Relaxed surfaces of SnNi6Te2 (I4mm)

Miller indices refer to the conventional cell with roughly a = 3.8 Å, c = 19.5 Å. A slab's termination, or an adsorbate's site, needn't be the most stable one. Unless it was free, the lattice is the bulk crystal's, which may come from another functional.

A (001) slab (12 Ni, 2 Sn and 4 Te atoms, net moment 0.1 μB), relaxed in r2SCAN with the first 7 atoms held:
18
Lattice="3.7712 0 0 0 3.7712 0 0 0 30.9161" pbc="T T F"
Ni 1.886 0 12.327
Ni 0 1.886 12.327
Te 0 0 14.035
Ni 1.886 1.886 14.207
Te 1.886 1.886 16.709
Ni 1.886 0 18.306
Ni 0 1.886 18.306
Te 0 0 7.115
Ni 1.886 0 8.739
Ni 0 1.886 8.739
Ni 0 0 10.516
Sn 1.886 1.886 10.545
Sn 0 0 20.09
Ni 1.886 1.886 20.111
Ni 1.886 0 21.875
Ni 0 1.886 21.875
Ni 0 0 23.468
Te 1.886 1.886 23.744

A (213) slab (42 Ni, 7 Sn and 14 Te atoms, net moment 0.6 μB), relaxed in r2SCAN with the first 24 atoms held:
63
Lattice="8.4327 0 0 -0.8433 9.8976 0 0 0 25.565" pbc="T T F"
Ni 7.589 9.259 10.736
Te 0.843 4.808 11.04
Sn 6.746 1.3 11.096
Te 3.373 7.609 11.172
Ni 5.06 3.264 11.449
Ni 1.687 9.475 11.551
Ni 0.843 1.545 11.903
Ni 5.903 7.657 12.032
Ni 7.589 3.48 12.264
Ni 4.216 9.691 12.366
Sn 3.373 1.731 12.726
Te 5.903 5.239 12.671
Te 0 8.04 12.803
Ni 1.687 3.695 13.079
Ni 7.589 0.009 13.182
Ni 5.903 1.977 13.533
Ni 2.53 8.089 13.662
Ni 4.216 3.911 13.894
Ni 1.687 0.224 13.997
Te 2.53 5.67 14.301
Sn 0 2.162 14.357
Te 5.06 8.471 14.433
Ni 6.746 4.126 14.71
Ni 4.216 0.44 14.812
Te 7.884 3.454 7.526
Te 1.865 7.056 7.56
Sn 5.191 0.43 7.757
Ni 6.079 8.581 7.79
Ni 3.531 2.161 8.371
Ni 1.777 3.841 8.506
Ni 0.03 8.505 8.522
Ni 7.646 0.756 8.694
Ni 0.148 5.634 8.686
Ni 4.131 6.893 8.822
Ni 5.984 2.603 8.986
Ni 2.579 8.944 9.096
Te 4.226 4.372 9.19
Sn 1.665 0.878 9.379
Te 6.66 7.02 9.52
Ni -0.014 2.806 9.888
Ni 5.064 9.052 9.965
Ni 4.264 1.076 10.349
Ni 0.962 7.237 10.424
Ni 2.575 3.037 10.665
Ni 2.492 2.414 15.156
Ni 0.813 4.348 15.542
Ni 7.55 8.594 15.466
Ni 6.727 0.64 15.576
Sn 5.043 2.658 15.887
Te 7.526 6.148 16.018
Te 1.727 8.91 16.145
Ni 3.308 4.592 16.35
Ni 0.854 0.861 16.419
Ni 7.548 2.691 16.76
Ni 4.305 8.942 16.994
Ni 3.39 1.131 17.156
Ni 5.896 4.704 17.156
Sn 1.657 2.946 17.705
Ni -0.17 4.66 17.801
Te 6.664 9.666 17.848
Ni 5.648 1.362 17.889
Te 4.216 6.346 17.875
Ni 4.149 3.267 18.188

A (100) slab (36 Ni, 6 Sn and 12 Te atoms, net moment 0.4 μB), relaxed in r2SCAN:
54
Lattice="3.7712 0 0 0 19.1376 0 0 0 23.708" pbc="T T F"
Te 0 12.459 6.837
Te 0 6.197 6.926
Sn 0 0.365 7.015
Ni 1.886 17.88 7.242
Ni 1.886 10.96 7.327
Ni 1.886 7.689 7.369
Ni 0 9.341 7.432
Ni 1.886 1.946 7.456
Ni 0 3.722 7.496
Te 1.886 15.795 8.609
Ni 1.886 13.139 8.684
Ni 0 17.442 8.841
Ni 1.886 0.165 9.13
Ni 0 7.552 9.131
Ni 0 11.201 9.079
Ni 0 1.906 9.192
Te 1.886 3.705 9.19
Sn 1.886 9.37 9.247
Te 0 13.098 10.666
Ni 1.886 17.288 10.664
Ni 1.886 11.347 10.901
Sn 0 19.134 10.879
Ni 1.886 1.881 11.018
Ni 0 9.463 11.034
Ni 0 3.663 11.085
Te 0 6.126 11.145
Ni 1.886 7.661 11.119
Ni 1.886 13.232 12.623
Te 1.886 15.695 12.563
Ni 0 17.23 12.589
Ni 0 11.449 12.69
Ni 1.886 19.032 12.674
Ni 0 1.778 12.807
Sn 1.886 9.566 12.829
Te 1.886 3.53 13.042
Ni 0 7.719 13.044
Ni 1.886 11.474 14.516
Te 0 13.274 14.518
Sn 0 18.939 14.461
Ni 1.886 1.632 14.629
Ni 0 9.734 14.578
Ni 1.886 17.121 14.577
Ni 1.886 7.874 14.867
Ni 0 3.57 15.024
Te 0 6.227 15.099
Ni 1.886 13.291 16.212
Ni 0 11.515 16.252
Ni 0 17.258 16.339
Ni 1.886 18.91 16.276
Ni 0 1.392 16.381
Ni 0 8.311 16.466
Sn 1.886 9.934 16.693
Te 1.886 15.765 16.782
Te 1.886 2.89 16.871

A (114) slab (30 Ni, 5 Sn and 10 Te atoms, net moment 0.7 μB), relaxed in r2SCAN with the first 12 atoms held:
45
Lattice="5.3333 0 0 2.6666 10.9547 0 0 0 24.899" pbc="T T F"
Te 2.667 1.483 10.771
Te 5.333 8.803 11.799
Ni 2.667 8.954 11.883
Ni 4 6.663 12.132
Ni 6.667 6.663 12.132
Ni 2.667 4.43 12.414
Sn 5.333 4.458 12.429
Ni 1.333 2.228 12.713
Ni 4 2.228 12.713
Te 5.333 0.184 13.1
Te 2.667 7.505 14.128
Ni 5.333 7.656 14.212
Te 2.667 0.167 6.931
Ni 5.334 0.458 7.428
Sn 5.333 7.006 7.635
Ni 3.956 9.153 7.588
Ni 6.711 9.153 7.589
Ni 2.667 7.064 7.931
Ni 1.367 4.93 8.142
Ni 3.966 4.93 8.142
Te 5.333 2.862 8.228
Te 2.667 10.09 9.531
Ni 5.333 10.305 9.466
Ni 4.027 7.937 9.834
Ni 6.64 7.937 9.834
Ni 5.333 5.73 10.131
Sn 2.667 5.72 10.158
Ni 1.297 3.492 10.33
Ni 4.037 3.492 10.33
Ni 1.319 5.394 14.471
Ni 4.014 5.394 14.471
Ni 5.333 3.145 14.731
Sn 2.667 3.162 14.687
Ni 1.315 0.947 15.03
Ni 4.018 0.947 15.03
Te 5.333 9.841 15.424
Ni 2.667 6.431 16.536
Te 5.333 6.137 16.569
Ni 1.406 4.062 16.68
Ni 3.928 4.062 16.68
Ni 2.667 1.845 16.929
Sn 5.333 1.971 17.21
Ni 3.942 10.663 17.215
Ni 6.724 10.663 17.215
Te 2.667 8.652 17.861

A (116) slab (36 Ni, 6 Sn and 12 Te atoms, net moment 1.1 μB), relaxed in r2SCAN with the first 18 atoms held:
54
Lattice="5.3333 0 0 0 12.4724 0 0 0 24.9505" pbc="T T F"
Te 0 1.302 11.232
Ni 1.333 3.383 11.233
Ni 4 3.383 11.233
Sn 0 5.626 11.37
Ni 2.667 5.602 11.35
Ni 1.333 7.848 11.49
Ni 4 7.848 11.49
Te 0 10.013 11.562
Ni 2.667 10.145 11.673
Ni 1.333 1.672 13.279
Ni 4 1.672 13.279
Te 2.667 12.064 13.278
Ni 0 3.891 13.396
Sn 2.667 3.915 13.416
Ni 1.333 6.137 13.536
Ni 4 6.137 13.536
Te 2.667 8.302 13.608
Ni 0 8.435 13.719
Te 0 4.928 6.99
Sn 0 9.091 7.123
Te 0 0.784 7.213
Ni 1.358 6.966 7.27
Ni 3.976 6.966 7.27
Ni 2.667 9.087 7.442
Ni 1.38 11.197 7.492
Ni 3.953 11.197 7.492
Ni 2.667 0.94 7.779
Te 2.667 3.037 9.14
Ni 1.303 5.097 9.145
Ni 4.03 5.097 9.145
Ni 0 7.32 9.356
Sn 2.667 7.316 9.385
Ni 1.3 9.542 9.464
Ni 4.033 9.542 9.464
Ni 0 11.95 9.537
Te 2.667 11.696 9.587
Te 0 10.353 15.297
Ni 1.345 12.448 15.311
Ni 3.989 12.448 15.311
Sn 0 2.237 15.396
Ni 2.667 2.172 15.426
Ni 1.386 4.467 15.561
Ni 3.948 4.467 15.561
Te 0 6.61 15.719
Ni 2.667 6.796 15.893
Ni 1.357 10.775 17.243
Ni 3.976 10.775 17.243
Ni 0 0.457 17.344
Ni 1.318 2.592 17.513
Ni 4.015 2.592 17.513
Ni 0 4.603 17.56
Te 2.667 8.719 17.572
Sn 2.667 0.453 17.652
Te 2.667 4.725 17.827

A (217) slab (48 Ni, 8 Sn and 16 Te atoms, net moment 0.7 μB), relaxed in r2SCAN with the first 27 atoms held:
72
Lattice="8.4327 0 0 0.8433 11.243 0 0 0 25.9774" pbc="T T F"
Sn 3.373 3.548 10.959
Ni 5.06 1.589 11.177
Te 2.53 7.774 11.324
Ni 4.216 5.973 11.445
Ni 7.589 10.789 11.446
Ni 5.903 4.017 11.66
Ni 7.589 2.031 11.895
Te 0.843 0.136 12.073
Ni 6.746 6.415 12.163
Sn 8.433 4.433 12.395
Ni 1.687 2.474 12.612
Te 7.589 8.66 12.76
Ni 3.373 0.431 12.882
Ni 0.843 6.858 12.88
Ni 2.53 4.902 13.096
Ni 4.216 2.917 13.33
Te 5.903 1.021 13.509
Ni 3.373 7.301 13.598
Sn 5.06 5.319 13.83
Ni 6.746 3.36 14.048
Te 4.216 9.545 14.195
Ni 8.433 1.317 14.317
Ni 5.903 7.744 14.316
Ni 7.589 5.788 14.531
Ni 0.843 3.802 14.765
Te 2.53 1.906 14.944
Ni 8.433 8.186 15.033
Te 3.726 8.886 7.337
Sn 1.817 1.689 7.995
Ni 1.993 10.519 7.984
Ni 8.639 3.571 8.125
Te 0.967 5.898 8.215
Ni 4.322 11.061 8.48
Ni 2.592 4.051 8.654
Ni 5.815 9.055 8.766
Ni 4.192 2.161 8.925
Ni 1.852 8.128 8.876
Te 8.287 9.695 8.913
Ni 5.803 0.283 9.147
Ni 4.998 4.523 9.327
Sn 6.698 2.647 9.397
Ni 8.422 0.74 9.711
Te 5.906 6.773 9.787
Ni 7.653 5.031 9.938
Ni 2.67 9.982 10.214
Ni 0.843 3.075 10.322
Ni 2.525 1.149 10.51
Ni 1.678 5.539 10.644
Te 5.085 10.45 10.775
Sn 1.711 6.227 15.19
Ni 3.383 4.224 15.485
Te 0.797 10.436 15.597
Ni 2.539 8.663 15.759
Ni 5.024 2.191 15.907
Ni 4.209 6.704 15.916
Ni 5.862 4.663 16.215
Te 7.602 2.835 16.434
Ni 5.07 9.058 16.378
Ni 8.542 5.116 16.819
Sn 6.807 6.988 16.806
Ni 7.557 9.42 17.112
Ni 1.698 3.016 17.2
Ni 0.836 7.529 17.271
Te 5.146 0.036 17.373
Ni 2.411 5.552 17.499
Ni 1.529 9.908 17.815
Te 4.1 3.741 17.914
Ni 4.838 6.105 18.129
Ni 3.921 10.311 18.15
Sn 3.104 7.902 18.296
Ni 5.609 8.469 18.507
Te 1.517 0.874 18.616

A (215) slab (42 Ni, 7 Sn and 14 Te atoms, net moment 0.6 μB), relaxed in r2SCAN with the first 27 atoms held:
63
Lattice="8.4327 0 0 -4.2163 10.4566 0 0 0 24.5488" pbc="T T F"
Ni 0 0.076 10.24
Ni -2.53 8.472 10.227
Sn 6.746 2.046 10.294
Ni 5.06 4.042 10.336
Te 0 8.97 10.929
Ni 2.53 0.416 11.012
Ni 0.843 2.415 11.053
Ni -0.843 4.382 11.108
Te 5.903 6.183 11.235
Ni 5.06 0.756 11.784
Sn 3.373 2.726 11.837
Ni 2.53 9.152 11.77
Ni 1.687 4.722 11.879
Te -3.373 9.65 12.472
Ni 7.589 1.096 12.555
Ni 5.903 3.095 12.596
Ni 4.216 5.062 12.651
Te 2.53 6.863 12.779
Ni 1.687 1.436 13.327
Ni -0.843 9.832 13.313
Sn 0 3.406 13.38
Ni -1.687 5.402 13.423
Te 1.687 10.33 14.015
Ni 4.216 1.776 14.099
Ni 2.53 3.775 14.139
Ni 0.843 5.742 14.194
Te -0.843 7.543 14.322
Sn 5.244 0.596 7.071
Te -1.47 7.879 7.435
Ni 2.705 9.299 7.416
Ni 3.587 2.347 7.486
Te 4.292 4.64 7.874
Ni 7.622 0.976 8.087
Ni 6.001 2.854 8.085
Ni -3.348 9.407 8.15
Sn 1.635 1.336 8.629
Ni -0.78 9.985 8.648
Ni 0.743 7.837 8.749
Ni -0.044 3.235 8.82
Ni 5.255 6.678 8.807
Te 3.28 8.12 9.419
Ni 2.575 3.641 9.488
Ni 1.675 10.176 9.507
Ni 4.233 1.68 9.625
Te 0.824 5.415 9.562
Ni 6.748 2.103 14.832
Sn 5.065 4.133 14.826
Ni 3.362 6.132 14.935
Ni 8.388 0.07 15.083
Te 2.538 0.596 15.625
Ni 0.817 2.454 15.637
Ni -0.844 4.426 15.679
Ni -2.472 6.365 15.757
Te 4.336 8.16 16.168
Ni 3.377 2.841 16.308
Ni 5.104 0.738 16.441
Ni -0.039 6.723 16.437
Sn 1.598 4.698 16.56
Ni 5.66 3.151 16.979
Ni 4.11 5.13 16.965
Ni 2.343 7.08 16.968
Te 7.486 1.519 17.201
Te 0.736 8.827 17.531

A (219) slab (48 Ni, 8 Sn and 16 Te atoms, net moment 0.7 μB), relaxed in r2SCAN with the first 28 atoms held:
72
Lattice="8.4327 0 0 -2.5298 12.2132 0 0 0 24.656" pbc="T T F"
Te 0.843 11.582 10.328
Sn 1.687 7.341 10.463
Te 2.53 3.036 10.649
Ni 2.53 9.807 10.66
Ni 3.373 5.422 10.909
Ni 4.216 7.89 11.104
Ni 5.06 10.331 11.321
Ni 5.06 3.425 11.417
Te 0 0.417 11.65
Ni 5.903 5.946 11.57
Sn -1.687 8.389 11.784
Te -0.843 4.084 11.97
Ni -0.843 10.855 11.981
Ni 0 6.47 12.231
Ni 0.843 8.938 12.425
Ni 1.687 11.379 12.642
Ni 1.687 4.473 12.738
Ni 2.53 6.994 12.891
Te 5.06 1.465 12.971
Sn 3.373 9.438 13.106
Te 4.216 5.132 13.292
Ni 4.216 11.903 13.303
Ni 5.06 7.518 13.552
Ni 5.903 9.986 13.747
Ni 0.843 0.214 13.964
Ni 6.746 5.521 14.059
Ni -0.843 8.042 14.213
Te 1.687 2.513 14.293
Ni 6.081 4.553 7.447
Te 1.064 1.029 7.602
Te 5.362 2.125 7.598
Ni 6.904 6.959 7.568
Te -0.729 9.282 7.58
Sn 0.13 5.122 7.654
Ni 7.71 2.71 8.034
Ni 0.909 7.508 8.113
Ni 1.722 3.329 8.348
Ni 2.51 5.675 8.592
Ni 3.295 8.111 8.741
Ni 3.246 1.381 8.852
Te 4.198 10.418 8.882
Sn 4.989 6.261 9.016
Ni 4.263 3.798 9.059
Ni 7.657 0.492 9.204
Ni 5.922 8.683 9.303
Ni 6.748 4.356 9.68
Ni -0.859 6.796 9.868
Ni 0 9.261 9.978
Ni 0.064 2.478 10.265
Ni 0.823 4.912 10.263
Sn 0.012 10.499 14.346
Ni 3.392 0.781 14.619
Te 0.86 6.177 14.662
Ni 1.732 8.57 14.844
Ni 2.502 11.053 14.989
Ni 5.915 1.17 15.272
Ni 3.299 6.55 15.576
Ni 4.179 9.065 15.568
Ni -0.049 1.714 15.778
Te 6.791 3.57 15.828
Sn 5.073 11.518 15.88
Te 5.921 7.286 16.009
Ni -1.65 9.683 16.086
Ni -0.859 12.084 16.261
Ni 4.605 2.818 16.49
Ni -0.002 7.97 16.494
Ni 2.275 2.268 16.583
Ni 0.71 10.252 16.725
Sn 4.053 0.453 17.151
Te 3.103 4.563 17.193
Ni 3.091 10.7 17.202
Te 2.361 8.358 17.368

A (101) slab (18 Ni, 3 Sn and 6 Te atoms), relaxed in r2SCAN with the first 9 atoms held:
27
Lattice="3.7712 0 0 -1.8856 9.7528 0 0 0 24.5544" pbc="T T F"
Ni 0 6.513 10.84
Sn 1.886 8.288 11.19
Ni 1.886 0.283 11.534
Ni 0 2.128 11.898
Te 0 4.582 12.381
Ni 1.886 6.149 12.69
Ni 0 7.893 13.034
Ni 1.886 9.671 13.384
Te 1.886 1.594 13.714
Ni 0 7.57 7.377
Sn 1.886 9.209 7.396
Ni 1.886 0.959 8.075
Ni 0 2.787 8.428
Te 0 5.348 8.517
Ni 1.885 6.933 8.948
Ni 0 8.671 9.454
Ni 0 0.655 9.758
Te 1.886 2.428 10.056
Ni 0 5.7 14.562
Sn 1.885 7.517 14.791
Ni 0 9.322 15.174
Ni 0 1.398 15.793
Ni 1.885 5.48 16.302
Te 0 3.925 16.38
Ni 0 7.2 16.537
Ni 1.886 8.829 16.889
Te 1.886 0.501 17.542

A (211) slab (42 Ni, 7 Sn and 14 Te atoms, net moment 1.3 μB), relaxed in r2SCAN with the first 23 atoms held:
63
Lattice="8.4327 0 0 2.5298 9.6059 0 0 0 25.881" pbc="T T F"
Ni 5.903 2.105 11.025
Sn 1.687 0.303 11.184
Ni 8.433 8.134 11.34
Ni 4.216 6.261 11.505
Te 4.216 3.769 11.725
Ni 8.433 2.179 11.865
Ni 4.216 0.408 12.021
Ni 2.53 8.208 12.18
Te 6.746 6.507 12.33
Ni 2.53 2.253 12.705
Sn 6.746 0.451 12.864
Ni 5.06 8.282 13.02
Ni 9.276 6.409 13.185
Te 9.276 3.918 13.405
Ni 5.06 2.327 13.545
Ni 0.843 0.556 13.701
Ni 7.589 8.356 13.86
Te 3.373 6.655 14.01
Ni 7.589 2.401 14.385
Sn 3.373 0.599 14.544
Ni 10.119 8.43 14.7
Ni 5.903 6.558 14.865
Te 5.903 4.066 15.085
Te 8.598 6.418 7.214
Ni 4.288 7.846 7.483
Sn 0.135 0.084 7.761
Te 2.745 3.349 8.101
Ni 6.703 7.802 8.162
Ni 2.41 5.938 8.323
Ni 6.872 1.661 8.675
Ni 2.54 0.084 8.777
Ni 9.349 8.136 8.831
Te 5.029 6.021 8.89
Ni 5.076 3.482 9.172
Ni 0.957 1.987 9.312
Sn 5.001 0.211 9.444
Ni 7.784 6.152 9.641
Ni 3.364 7.936 9.721
Te 7.622 3.638 9.895
Ni 3.332 2.023 10.203
Ni 7.647 0.231 10.415
Ni 5.895 7.987 10.506
Te 1.669 6.335 10.701
Ni 1.751 2.534 15.231
Ni 5.87 0.687 15.363
Ni 4.245 8.462 15.511
Te 8.496 6.767 15.815
Sn 8.457 0.821 16.129
Ni 4.198 2.544 16.078
Ni 6.755 8.505 16.335
Ni 2.615 6.837 16.642
Ni 6.667 2.616 16.858
Te 2.527 4.285 16.916
Ni 2.536 0.702 16.993
Ni 6.713 5.405 17.055
Ni 9.329 8.709 17.139
Te 5.006 7.235 17.648
Ni 0.923 2.582 17.722
Ni 3.157 8.872 17.945
Sn 5.043 0.757 17.964
Ni 3.258 2.464 18.367
Ni 7.521 1.082 18.495
Te 7.535 3.772 18.863

A (103) slab (24 Ni, 4 Sn and 8 Te atoms, net moment 1.2 μB), relaxed in r2SCAN with the first 15 atoms held:
36
Lattice="3.7712 0 0 -1.8856 11.1158 0 0 0 28.3383" pbc="T T F"
Te 0 7.396 11.459
Ni 1.886 0.917 12.01
Ni 0 4.967 12.213
Ni 0 2.447 12.914
Ni 1.886 6.585 13.17
Ni 1.886 11.073 13.633
Ni 1.886 4.007 13.837
Te 1.886 8.739 14.443
Sn 1.886 1.514 14.553
Te 0 5.477 14.706
Ni 0 10.113 15.256
Ni 0 3.048 15.46
Ni 0 0.528 16.161
Ni 1.886 4.666 16.417
Ni 1.886 9.154 16.879
Ni 0 4.322 7.482
Te 0 1.866 7.794
Sn 1.886 5.837 7.898
Ni 1.886 3.186 8.726
Ni 0 6.771 9.116
Ni 0 4.409 9.822
Ni 1.886 8.322 10.061
Ni 0 1.911 10.304
Ni 1.886 5.857 10.605
Te 1.886 10.667 11.083
Sn 1.886 3.384 11.324
Ni 1.886 2.161 17.055
Sn 0 10.732 17.693
Te 1.886 6.848 17.94
Te 0 3.516 18.102
Ni 0 8.309 18.471
Ni 0 1.054 18.612
Ni 1.886 9.732 19.246
Ni 1.886 2.13 19.677
Ni 0 10.855 20.185
Te 0 1.034 21.2
